Relaxed structures from a DFT study of interstitial H near the interface of orthorhombic Hf0.5Zr0.5O2(100) on amorphous SiO2

They can include metastable forms and reference structures, such as a clean host or a free molecule. Learned potentials proposed many of the starting structures, and made any amorphous part.

A periodic cell (HHf25O174Si37Zr25, charge -1), relaxed in r2SCAN:
262
Lattice="11.3069 0 0 0.0483 11.343 0 0 0 25.8547" pbc="T T T"
O 11.243 10.052 0.004
O 3.057 5.93 0.104
O 6.766 0.977 0.195
O 5.01 7.628 0.234
O 7.304 8.855 0.218
O 9.347 1.845 0.254
O 4.993 4.15 0.423
O 7.699 5.74 0.442
O 0.513 6.538 0.437
O 2.486 10.884 0.354
Zr 9.008 4.264 0.778
Zr 2.404 1.762 0.956
Zr 11.33 8.286 1.075
Hf 3.555 9.274 1.1
Hf 1.422 5.029 1.215
Hf 5.945 2.731 1.337
Zr 4.752 5.849 1.335
Zr 6.837 10.612 1.334
Hf 10.465 0.539 1.395
Hf 8.137 7.366 1.461
O 10.942 3.932 1.732
O 8.821 10.757 1.726
O 4.248 1.609 1.781
O 1.834 8.482 1.936
O 0.894 1.094 2.422
O 7.634 3.328 2.442
O 6.387 6.691 2.399
O 5.251 10.015 2.383
O 2.037 3.315 2.528
O 3.098 5.533 2.544
O 9.911 7.907 2.522
O 8.823 5.647 2.678
O 4.09 7.864 2.693
O 11.052 10.229 2.687
O 6.472 0.977 2.777
O 7.503 8.902 2.939
O 9.782 1.673 3.043
O 5.272 4.149 2.987
O 2.981 10.768 3.003
O 0.728 6.173 3.082
Zr 0.176 2.886 3.526
Zr 4.585 0.462 3.636
Zr 7.06 5.104 3.708
Zr 2.389 7.364 3.694
Zr 9.32 9.713 3.683
Hf 5.701 8.411 3.894
Hf 7.949 1.815 4.014
Hf 3.433 4.064 4.036
Hf 10.274 6.313 4.033
Hf 1.227 10.906 3.965
O 3.551 2.002 4.481
O 10.314 4.248 4.531
O 1.271 8.833 4.547
O 8.176 11.137 4.548
O 5.815 6.457 4.698
O 0.505 1.305 5.003
O 9.584 8.092 5.049
O 5.1 10.286 4.997
O 7.282 3.545 5.099
O 2.784 5.801 5.119
O 1.674 3.562 5.245
O 8.466 5.823 5.287
O 3.95 8.068 5.287
O 10.74 10.387 5.293
O 6.199 1.273 5.361
O 6.99 8.778 5.648
O 2.512 11.103 5.699
O 9.184 2.032 5.754
O 4.661 4.213 5.761
O 0.188 6.53 5.759
Zr 2.305 1.811 6.27
Zr 9.111 4.076 6.331
Zr 4.576 6.34 6.347
Zr 0.079 8.633 6.294
Zr 6.869 10.848 6.25
Hf 10.368 0.637 6.598
Hf 8.123 7.423 6.621
Hf 3.67 9.678 6.588
Hf 5.855 2.857 6.685
Hf 1.362 5.127 6.661
O 1.936 8.56 7.145
O 4.133 1.73 7.209
O 10.956 3.979 7.185
O 6.442 6.255 7.201
O 8.685 10.838 7.187
O 0.824 1.126 7.594
O 3.122 5.644 7.734
O 9.887 7.961 7.665
O 5.41 10.231 7.651
O 7.624 3.432 7.755
O 11.042 10.219 7.844
O 8.794 5.682 7.888
O 4.28 7.98 7.894
O 6.529 1.16 8.017
O 1.994 3.384 7.963
O 7.515 8.589 8.345
O 9.766 1.761 8.438
O 0.751 6.27 8.372
O 3.07 10.809 8.384
O 5.24 3.963 8.451
Zr 6.948 5.225 8.949
Zr 2.502 7.439 8.899
Zr 9.225 9.756 8.898
Zr 4.743 0.638 8.966
Zr 0.178 2.889 8.967
Hf 1.226 10.837 9.144
Hf 10.216 6.435 9.204
Hf 5.705 8.713 9.303
Hf 7.931 1.936 9.37
Hf 3.42 4.051 9.365
O 5.701 6.624 9.727
O 1.21 8.781 9.664
O 10.318 4.367 9.851
O 3.538 1.976 10.008
O 8.294 11.288 10.001
O 0.647 1.221 10.121
O 2.732 5.837 10.293
O 9.611 8.173 10.26
O 5.164 10.466 10.274
O 8.418 5.992 10.439
O 10.723 10.4 10.381
O 7.308 3.707 10.456
O 3.893 8.217 10.574
O 6.195 1.464 10.669
O 1.605 3.557 10.656
O 11.319 6.565 11.048
O 7.027 8.957 10.971
O 4.666 4.306 11.08
O 2.272 10.847 11.136
O 9.18 2.22 11.171
Zr 2.192 1.565 11.529
Zr 9.056 4.294 11.525
Zr 4.47 6.415 11.477
Zr 0.151 8.688 11.463
Hf 10.005 0.427 11.688
Zr 6.76 10.973 11.703
Hf 1.243 5.283 11.877
Hf 8.254 7.579 11.863
Hf 5.918 3.055 12.133
O 6.406 6.391 12.191
O 1.845 8.247 12.314
Hf 3.377 9.523 12.304
O 0.28 1.496 12.636
O 10.877 4.009 12.552
O 8.487 11.117 12.625
O 3.018 5.82 12.869
O 9.913 8.207 12.912
O 3.491 1.007 12.983
O 8.799 5.83 13.032
O 11.01 10.354 12.966
O 5.184 10.398 13.108
O 6.106 1.28 13.179
O 4.634 7.761 13.212
O 1.911 3.292 13.288
O 7.463 3.825 13.265
Si 0.299 2.885 13.437
O 4.552 3.438 13.612
Si 6.126 7.262 13.6
O 7.311 8.311 13.566
Si 4.807 0.511 13.804
O 0.806 5.873 13.808
Si 10.374 9.304 14.037
Si 7.824 5.172 14.174
O 2.737 9.883 14.181
Si 3.175 3.523 14.406
Si 2.287 6.134 14.353
O 6.505 6.047 14.654
O 0.341 8.742 14.845
O 11.084 2.701 14.906
O 2.893 4.894 15.21
O 2.566 7.455 15.217
Si 1.917 8.944 15.187
O 9.252 9.626 15.157
O 4.758 0.659 15.434
O 2.863 2.355 15.491
O 8.704 4.979 15.514
O 0.401 0.298 16.008
Si 11.103 1.773 16.226
Si 4.102 1.826 16.381
O 5.076 3.136 16.537
O 9.572 7.349 16.454
O 9.545 1.59 16.618
Si 9.287 8.942 16.639
Si 9.435 5.764 16.738
O 1.85 9.559 16.707
O 10.826 4.998 17.06
Si 0.614 10.494 17.168
O 0.579 2.626 17.356
O 7.508 3.059 17.365
O 7.871 9.144 17.441
O 10.523 9.672 17.415
Si 6.04 3.576 17.759
O 3.657 1.405 17.887
Si 8.726 2.163 17.884
Si 11.112 3.814 18.144
O 6.107 5.161 18.127
O 8.655 5.572 18.127
O 0.938 11.309 18.53
O 8.123 0.909 18.691
O 9.761 3.096 18.731
Si 7.178 8.915 18.91
Si 7.342 5.798 19.006
O 5.527 2.768 19.058
O 5.579 9.141 19.159
O 0.697 4.369 19.342
O 7.337 7.369 19.314
Si 4.22 1.863 19.358
O 1.405 6.942 19.602
O 7.93 9.917 19.934
Si 8.514 0.055 20.003
Si 0.379 10.94 20.004
O 0.576 9.354 20.113
O 10.143 11.299 20.119
O 4.694 0.554 20.15
O 3.184 8.863 20.212
Si 1.25 5.497 20.328
O 3.239 2.654 20.396
O 7.435 5.016 20.407
Si 1.701 8.278 20.481
Si 4.765 8.869 20.555
O 2.719 5.129 20.862
O 1.075 0.414 21.156
O 7.996 0.877 21.263
O 5.092 4.205 21.288
O 5.198 7.493 21.299
Si 3.54 3.885 21.454
O 0.285 5.645 21.62
Si 4.711 0.198 21.736
Si 6.588 4.571 21.712
O 5.117 9.975 21.691
O 1.471 7.944 22.044
O 7.315 3.261 22.303
O 3.305 0.446 22.43
O 5.767 1.11 22.542
Si 7.282 1.658 22.451
Si 1.723 0.621 22.611
O 6.462 5.78 22.774
Si 0.645 6.743 22.775
Si 5.467 7.057 22.847
O 3.238 3.706 23.037
O 1.351 2.078 23.209
O 10.601 7.213 23.474
O 4.093 6.722 23.592
O 6.176 8.24 23.719
O 1.281 10.826 23.662
O 8.111 1.298 23.79
O 1.655 6.179 23.873
H 8.266 6.623 23.871
Si 2.423 2.874 24.182
Si 9.546 6.557 24.544
Si 2.874 6.906 24.668
O 3.302 1.787 24.98
O 9.916 5.039 25.026
O 2.653 8.411 25.216
Si 5.906 8.677 25.242
Si 7.959 1.8 25.299
Si 1.152 10.949 25.259
O 7.396 3.281 25.593
O 1.777 3.576 25.553
O 5.203 10.079 25.636
O 0.581 1.078 25.748
O 9.569 7.615 25.815

A periodic cell (HHf25O174Si37Zr25, charge -1), relaxed in r2SCAN:
262
Lattice="11.3069 0 0 0.0483 11.343 0 0 0 25.8547" pbc="T T T"
O 2.912 5.974 0.125
O 6.664 1.09 0.192
O 5.02 7.582 0.153
O 9.246 1.859 0.32
O 0.362 6.749 0.349
O 7.316 8.85 0.26
O 4.924 4.152 0.384
O 2.61 10.927 0.628
Zr 2.449 1.513 0.85
Hf 1.145 4.891 0.938
Hf 3.531 9.254 0.928
Zr 9.116 4.114 0.957
Zr 11.307 8.679 1.085
Zr 4.674 5.852 1.301
Zr 6.812 10.702 1.291
Hf 5.884 2.807 1.394
Hf 8.271 7.398 1.393
Hf 10.457 0.63 1.497
O 10.907 3.675 1.829
O 1.849 8.442 1.848
O 8.764 10.769 1.811
O 4.234 1.675 1.851
O 6.63 6.207 1.862
O 7.683 3.348 2.447
O 5.311 10.123 2.425
O 0.915 1.095 2.482
O 1.992 3.437 2.505
O 9.957 7.958 2.507
O 3.19 5.604 2.631
O 8.921 5.626 2.591
O 4.182 7.923 2.615
O 11.053 10.237 2.651
O 6.495 1.044 2.764
O 5.279 4.086 3.011
O 0.719 6.124 2.978
O 7.492 8.665 2.971
O 9.775 1.643 3.151
O 3.026 10.78 3.243
Zr 0.281 2.88 3.625
Zr 2.42 7.355 3.576
Zr 4.601 0.555 3.659
Zr 7.072 5.145 3.657
Zr 9.265 9.71 3.704
Hf 7.942 1.831 4.034
Hf 3.395 4.101 4.001
Hf 10.329 6.322 4.003
Hf 5.633 8.622 3.95
Hf 1.239 10.907 4.012
O 3.506 2.028 4.524
O 10.331 4.265 4.53
O 5.818 6.559 4.465
O 1.226 8.8 4.497
O 8.091 11.11 4.549
O 9.575 8.104 5.041
O 0.505 1.314 5.061
O 7.291 3.579 5.073
O 2.752 5.842 5.115
O 5.073 10.364 5.071
O 8.463 5.852 5.226
O 3.939 8.116 5.247
O 1.674 3.583 5.268
O 10.698 10.406 5.272
O 6.178 1.318 5.358
O 4.683 4.283 5.731
O 0.169 6.536 5.748
O 6.962 8.828 5.68
O 9.158 2.037 5.788
O 2.417 11.096 5.814
Zr 2.31 1.828 6.313
Zr 9.114 4.107 6.299
Zr 4.574 6.369 6.265
Zr 0.081 8.648 6.264
Zr 6.857 10.906 6.3
Hf 10.371 0.657 6.617
Hf 8.125 7.447 6.582
Hf 3.652 9.703 6.617
Hf 5.853 2.912 6.669
Hf 1.368 5.162 6.66
O 6.431 6.253 7.113
O 1.933 8.556 7.13
O 4.142 1.762 7.221
O 10.953 3.995 7.185
O 8.687 10.857 7.191
O 0.815 1.164 7.636
O 9.889 7.982 7.645
O 7.622 3.461 7.736
O 3.15 5.68 7.703
O 5.407 10.258 7.688
O 11.05 10.237 7.829
O 8.786 5.714 7.85
O 4.287 8.005 7.869
O 6.536 1.18 8.003
O 1.998 3.416 7.965
O 7.516 8.586 8.339
O 9.765 1.776 8.449
O 5.241 3.981 8.443
O 0.758 6.285 8.366
O 3.074 10.83 8.414
Zr 6.945 5.253 8.914
Zr 2.513 7.457 8.881
Zr 9.224 9.765 8.888
Zr 4.752 0.663 8.984
Zr 0.178 2.913 8.968
Hf 1.218 10.862 9.148
Hf 10.213 6.455 9.181
Hf 5.704 8.737 9.296
Hf 7.932 1.961 9.358
Hf 3.426 4.072 9.358
O 5.695 6.639 9.696
O 1.217 8.799 9.653
O 10.306 4.391 9.834
O 3.533 1.999 10.013
O 8.29 11.306 9.992
O 0.631 1.241 10.14
O 9.615 8.185 10.244
O 2.734 5.854 10.276
O 5.157 10.486 10.292
O 7.3 3.736 10.431
O 8.411 6.015 10.411
O 10.717 10.412 10.367
O 3.897 8.236 10.561
O 6.191 1.485 10.656
O 1.601 3.578 10.654
O 11.318 6.582 11.03
O 7.032 8.98 10.957
O 4.662 4.326 11.074
O 2.259 10.864 11.144
O 9.167 2.242 11.166
Zr 0.157 8.702 11.447
Zr 2.184 1.583 11.534
Zr 9.047 4.316 11.503
Zr 4.466 6.434 11.464
Hf 10.005 0.448 11.672
Zr 6.762 10.991 11.699
Hf 8.254 7.595 11.841
Hf 1.239 5.304 11.865
Hf 5.913 3.074 12.121
O 6.403 6.411 12.171
O 1.849 8.259 12.304
Hf 3.375 9.543 12.302
O 10.872 4.032 12.531
O 0.272 1.514 12.634
O 8.489 11.141 12.618
O 3.015 5.837 12.858
O 9.91 8.22 12.89
O 11.004 10.368 12.949
O 3.485 1.017 12.986
O 8.795 5.846 13.01
O 5.185 10.411 13.111
O 6.1 1.299 13.168
O 7.456 3.843 13.246
O 4.633 7.776 13.204
O 1.898 3.304 13.295
Si 0.281 2.908 13.425
O 7.31 8.329 13.546
O 4.545 3.453 13.602
Si 6.127 7.279 13.583
Si 4.806 0.526 13.8
O 0.802 5.888 13.799
Si 10.36 9.319 14.016
Si 7.825 5.186 14.154
O 2.727 9.896 14.179
Si 2.283 6.152 14.343
Si 3.171 3.539 14.401
O 6.511 6.065 14.637
O 0.323 8.756 14.83
O 11.022 2.714 14.879
O 9.224 9.632 15.127
O 2.893 4.914 15.2
O 2.55 7.472 15.212
Si 1.898 8.961 15.181
O 4.762 0.672 15.43
O 2.874 2.376 15.494
O 8.712 4.977 15.488
O 0.371 0.294 15.939
Si 11.086 1.771 16.187
Si 4.108 1.835 16.381
O 9.533 7.356 16.435
O 9.547 1.564 16.633
O 5.093 3.131 16.564
Si 9.235 8.949 16.608
Si 9.44 5.767 16.711
O 1.809 9.576 16.702
O 10.845 5.023 17.034
Si 0.554 10.507 17.124
O 0.592 2.637 17.286
O 7.537 3.037 17.379
O 7.808 9.154 17.4
O 10.469 9.682 17.387
Si 6.069 3.535 17.789
O 3.655 1.405 17.884
Si 8.763 2.159 17.909
Si 11.148 3.822 18.097
O 8.665 5.545 18.096
O 6.121 5.114 18.18
O 0.774 0.035 18.463
O 9.81 3.108 18.716
O 8.187 0.93 18.765
Si 7.129 8.899 18.876
Si 7.376 5.786 19
O 5.587 2.675 19.072
O 5.521 9.045 19.173
O 0.76 4.343 19.289
O 7.362 7.361 19.26
Si 4.247 1.812 19.357
O 1.368 6.908 19.677
O 7.875 9.909 19.894
Si 8.524 0.009 20.044
O 0.707 9.4 20.031
Si 0.394 10.965 19.965
O 4.642 0.459 20.119
O 10.144 11.184 20.213
Si 1.236 5.438 20.348
O 3.329 2.643 20.418
O 7.533 5.057 20.423
O 3.184 8.694 20.477
Si 1.635 8.231 20.582
Si 4.793 8.764 20.621
O 2.696 5.094 20.916
O 1.129 0.497 21.05
O 5.139 4.346 21.193
O 8.004 0.772 21.343
O 5.32 7.41 21.337
Si 3.625 3.9 21.438
O 0.227 5.514 21.616
Si 4.711 0.11 21.706
Si 6.644 4.59 21.686
O 5.217 9.915 21.687
O 1.083 7.933 22.081
O 7.299 3.22 22.205
O 3.298 0.234 22.418
Si 7.233 1.636 22.434
Si 1.752 0.606 22.534
O 5.71 1.111 22.48
O 6.573 5.72 22.844
Si 0.491 6.593 22.809
Si 5.551 6.983 22.891
O 3.432 3.666 23.028
O 1.482 2.09 23.128
O 4.145 6.644 23.595
O 1.131 10.907 23.584
O 10.451 6.726 23.677
O 6.265 8.181 23.734
O 7.995 1.383 23.83
O 1.669 6.159 23.805
H 10.138 0.507 23.912
Si 2.573 2.829 24.135
Si 2.882 6.881 24.62
Si 0.01 0.099 24.668
O 3.4 1.701 24.918
O 2.696 8.419 25.083
Si 5.955 8.645 25.239
Si 7.871 1.91 25.325
Si 10.243 6.406 25.279
O 1.891 3.551 25.444
O 10.71 4.757 25.513
O 7.431 3.427 25.649
O 5.256 10.062 25.596
O 0.476 1.242 25.743
O 8.677 5.889 25.823
O 9.719 7.967 25.808
O 10.924 10.352 25.812

A periodic cell (HHf25O174Si37Zr25, net moment 1 μB), relaxed in r2SCAN:
262
Lattice="11.3069 0 0 0.0483 11.343 0 0 0 25.8547" pbc="T T T"
O 8.637 5.868 0.021
O 9.76 7.896 0.009
O 2.961 6.01 0.098
O 11.296 10.04 0.135
O 6.761 1.047 0.176
O 5.06 7.627 0.162
O 7.358 8.864 0.191
O 9.345 1.845 0.265
O 5.005 4.221 0.317
O 0.22 6.39 0.315
O 2.555 10.781 0.251
Hf 3.644 9.142 0.879
Zr 9.109 4.083 0.98
Zr 2.476 1.404 1.244
Hf 1.429 4.938 1.201
Hf 5.936 2.827 1.281
Zr 4.687 5.846 1.32
Zr 11.34 8.313 1.293
Zr 6.801 10.672 1.309
Hf 10.432 0.506 1.412
Hf 8.228 7.411 1.378
O 10.986 3.901 1.716
O 4.399 1.634 1.809
O 1.965 8.542 1.839
O 8.777 10.721 1.758
O 6.607 6.258 1.881
O 2.159 3.198 2.402
O 7.635 3.362 2.401
O 5.186 10.104 2.373
O 0.759 1.089 2.497
O 2.998 5.546 2.529
O 8.883 5.61 2.612
O 4.209 7.82 2.612
O 9.803 7.936 2.582
O 11.03 10.166 2.723
O 6.556 0.975 2.77
O 5.229 4.183 2.925
O 0.65 6.534 2.876
O 7.418 8.791 2.899
O 2.916 11.197 2.937
O 9.723 1.724 3.001
Zr 0.229 2.92 3.567
Zr 2.437 7.419 3.638
Zr 4.674 0.594 3.666
Zr 7.06 5.154 3.661
Zr 9.253 9.721 3.725
Hf 5.645 8.624 3.942
Hf 7.974 1.842 4.018
Hf 3.407 4.093 4.012
Hf 10.278 6.33 4.04
Hf 1.205 10.961 4.014
O 3.609 2.083 4.529
O 10.311 4.303 4.536
O 5.836 6.587 4.474
O 1.334 8.898 4.514
O 8.141 11.152 4.564
O 7.289 3.583 5.045
O 5.071 10.365 5.01
O 0.505 1.335 5.065
O 2.776 5.857 5.057
O 9.589 8.119 5.064
O 8.448 5.879 5.236
O 3.944 8.133 5.246
O 1.705 3.586 5.259
O 10.721 10.416 5.295
O 6.186 1.319 5.352
O 6.991 8.856 5.639
O 4.71 4.317 5.697
O 0.229 6.577 5.694
O 2.512 11.144 5.694
O 9.186 2.059 5.752
Zr 2.316 1.847 6.301
Zr 9.112 4.119 6.305
Zr 4.588 6.387 6.273
Zr 0.088 8.674 6.285
Zr 6.876 10.92 6.302
Hf 10.381 0.684 6.626
Hf 1.371 5.169 6.65
Hf 8.125 7.471 6.604
Hf 3.655 9.728 6.615
Hf 5.852 2.922 6.665
O 6.432 6.288 7.117
O 1.938 8.609 7.133
O 4.146 1.795 7.219
O 10.961 4.023 7.174
O 8.692 10.884 7.193
O 0.841 1.169 7.625
O 9.903 7.999 7.645
O 7.616 3.477 7.723
O 3.143 5.706 7.669
O 5.408 10.278 7.655
O 11.049 10.259 7.842
O 8.783 5.737 7.855
O 4.287 8.026 7.864
O 6.538 1.199 7.998
O 2 3.44 7.96
O 0.758 6.313 8.338
O 7.516 8.622 8.32
O 9.771 1.806 8.429
O 5.237 4.01 8.422
O 3.071 10.862 8.377
Zr 6.948 5.265 8.924
Zr 2.515 7.473 8.885
Zr 9.229 9.788 8.903
Zr 4.757 0.686 8.98
Zr 0.187 2.933 8.972
Hf 10.22 6.467 9.188
Hf 1.228 10.874 9.161
Hf 5.705 8.75 9.298
Hf 7.938 1.975 9.365
Hf 3.431 4.077 9.367
O 5.702 6.658 9.692
O 1.219 8.811 9.654
O 10.313 4.406 9.83
O 3.538 2.013 10.011
O 8.298 11.326 9.987
O 0.635 1.258 10.132
O 9.614 8.2 10.241
O 2.739 5.867 10.262
O 5.165 10.505 10.267
O 7.306 3.748 10.422
O 8.416 6.027 10.415
O 10.722 10.429 10.379
O 3.899 8.251 10.556
O 6.196 1.5 10.659
O 1.608 3.592 10.652
O 7.036 8.996 10.945
O 11.324 6.595 11.024
O 4.669 4.34 11.07
O 2.266 10.877 11.138
O 9.174 2.256 11.159
Zr 2.185 1.596 11.541
Zr 9.048 4.33 11.511
Zr 4.464 6.451 11.466
Zr 0.151 8.715 11.458
Hf 10.005 0.461 11.686
Zr 6.752 11.004 11.706
Hf 8.25 7.609 11.847
Hf 1.242 5.318 11.873
Hf 5.909 3.085 12.139
O 6.398 6.431 12.169
O 1.844 8.266 12.303
Hf 3.364 9.552 12.33
O 10.878 4.044 12.525
O 0.275 1.528 12.633
O 8.478 11.161 12.616
O 3.017 5.856 12.858
O 9.906 8.232 12.893
O 3.476 1.018 12.991
O 8.791 5.859 13.014
O 10.992 10.379 12.963
O 5.18 10.423 13.111
O 6.088 1.308 13.177
O 7.457 3.859 13.246
O 4.627 7.795 13.202
O 1.905 3.316 13.292
Si 0.287 2.923 13.427
O 7.303 8.351 13.537
O 4.539 3.457 13.606
Si 6.122 7.297 13.585
Si 4.796 0.533 13.815
O 0.806 5.896 13.8
Si 10.351 9.325 14.033
Si 7.824 5.201 14.165
O 2.712 9.903 14.194
Si 3.168 3.541 14.417
Si 2.285 6.165 14.351
O 6.508 6.083 14.634
O 0.316 8.758 14.838
O 11.04 2.738 14.882
O 9.212 9.63 15.139
O 2.896 4.923 15.203
O 2.544 7.484 15.224
Si 1.883 8.972 15.207
O 4.735 0.666 15.443
O 2.857 2.376 15.504
O 8.705 4.993 15.499
O 0.355 0.32 15.97
Si 11.073 1.801 16.197
Si 4.078 1.822 16.408
O 9.537 7.367 16.459
O 9.52 1.626 16.602
O 5.067 3.114 16.574
Si 9.227 8.958 16.63
Si 9.419 5.779 16.738
O 1.788 9.599 16.722
O 10.817 5.032 17.077
Si 0.54 10.538 17.16
O 0.574 2.655 17.306
O 7.492 3.032 17.43
O 7.798 9.141 17.421
O 10.45 9.714 17.403
Si 6.02 3.542 17.807
O 3.632 1.399 17.918
Si 8.741 2.159 17.908
Si 11.12 3.824 18.131
O 6.064 5.132 18.143
O 8.616 5.56 18.106
O 0.76 0.068 18.505
O 8.208 0.874 18.712
O 9.781 3.1 18.736
Si 7.122 8.899 18.9
Si 7.31 5.781 18.992
O 5.51 2.729 19.11
O 5.523 9.122 19.204
O 0.735 4.333 19.328
O 7.29 7.351 19.287
Si 4.189 1.841 19.402
O 1.388 6.898 19.655
O 0.64 9.372 19.948
O 7.916 9.877 19.913
Si 8.523 0 20.029
Si 0.375 10.95 19.995
O 4.611 0.519 20.21
O 10.139 11.227 20.27
O 7.425 4.988 20.386
Si 1.22 5.447 20.361
O 3.148 8.754 20.416
O 3.239 2.655 20.451
Si 1.614 8.25 20.521
Si 4.751 8.821 20.621
O 2.657 5.099 20.982
O 1.135 0.369 21.153
O 7.932 0.801 21.271
O 5.262 7.444 21.313
O 5.07 4.266 21.356
Si 3.53 3.869 21.53
O 0.18 5.584 21.603
Si 6.606 4.549 21.705
O 5.108 9.94 21.745
Si 4.678 0.159 21.795
O 1.08 8.001 22.036
O 7.301 3.212 22.261
Si 7.256 1.619 22.446
O 3.297 0.387 22.561
Si 1.705 0.58 22.641
O 5.742 1.081 22.588
O 6.601 5.75 22.795
Si 0.463 6.683 22.769
Si 5.552 6.981 22.84
O 3.247 3.616 23.102
O 1.335 2.02 23.271
O 4.177 6.593 23.581
O 10.428 6.85 23.642
O 6.26 8.184 23.688
O 1.188 10.8 23.681
O 8.117 1.323 23.788
O 1.641 6.226 23.759
Si 2.324 2.905 24.264
Si 2.894 6.858 24.551
H 11.157 4.196 24.857
O 10.257 4.577 24.968
O 2.746 8.393 25.033
Si 10.136 6.341 25.176
Si 5.995 8.668 25.182
Si 7.963 1.861 25.279
O 3.17 1.978 25.272
O 1.487 3.853 25.301
Si 1.142 10.928 25.278
O 7.464 3.365 25.604
O 5.286 10.077 25.563
O 0.622 1.046 25.847
